Crystal record: LiHfZrN3 (C2/m)

This crystal was derived from NaHf2N3 (P-3m1; itself a constructed crystal) by replacing Na by Li, then replacing 50% of the Hf by Zr in an ordered pattern.

How was it computed?
We optimised the atoms and lattice with plane-wave r2SCAN in VASP, keeping the symmetry. We then ran G0W0@PBEsol (VASP) on the result. For comparison we relaxed it with PBEsol (Quantum ESPRESSO).

Computing times, on virtual CPUs of a shared AMD EPYC server
Method | k-points | One run
r2SCAN (VASP) | 7×7×7 | not given
PBEsol (Quantum ESPRESSO) | 7×7×7 | 2.8 min on 8 CPUs
SCAN (VASP) | 7×7×7 | not given
TASK (VASP) | 7×7×7 | not given
HSE06 (VASP) | 4×4×4 | not given
G0W0@PBEsol (VASP) | 4×3×4 | not given
RPA@r2SCAN (VASP) | n/a | not given
One run is the wall time to compute the 12-atom cell from scratch, at fixed geometry with those k-points, plus any analysis of its bands, orbitals and charges, which differs between methods. The RPA's time for a cell covers about twenty starts of its program, on the primitive cell and several k-meshes, which count as one run.

The G0W0@PBEsol k-mesh misses a band edge, which was reached by a step of 0.12 eV along the r2SCAN bands.

What does the calculation predict?
Property | Method and value
Band gap (eV) | r2SCAN gives 2.21, G0W0@PBEsol gives 2.56, PBEsol gives 1.78
Formation energy (eV/atom) | r2SCAN gives −1.769, PBEsol gives −1.635
Volume per atom (Å³) | r2SCAN gives 11.65, PBEsol gives 11.51

In r2SCAN the gap is indirect; the valence edge is mainly N p; the conduction edge is mainly Zr d, N p and Hf d.

What is known of its stability?
At 0 K, the machine-learned potential PET-OMat-S finds no imaginary vibration in a supercell of 24 atoms. The RPA's numerical error is about 5 meV per atom in a crystal with a clear gap and 15 in one without, or at times three times that, so it doesn't resolve smaller differences. Between two structures, the frozen 4f shell of Hf can add up to 5 meV per atom for each 1% by which their volumes differ. In RPA@r2SCAN (VASP), at the r2SCAN geometry, this crystal's formation energy from the elements is −1.573 eV/atom, and its energy of mixing from LiHf2N3 and LiZr2N3 in the P-3m1 structure is 8.1 meV/atom.

Where are the atoms?
The crystal is monoclinic, C2/m (No. 12), with a = 16.426 Å, b = 3.228 Å, c = 5.600 Å, β = 109.7°. Its sites are N 2d (0, 1/2, 1/2), 2a (0, 0, 0), 4i (0.1553, 0, 0.825), 4i (0.6561, 0, 0.316); Li 4i (0.2481, 0, 0.235); Zr 4i (0.0940, 0, 0.427); Hf 4i (0.4093, 0, 0.077). Li has 6 N at 2.29 to 2.48 Å; Hf has 6 N at 2.10 to 2.34 Å; Zr has 6 N at 2.11 to 2.37 Å.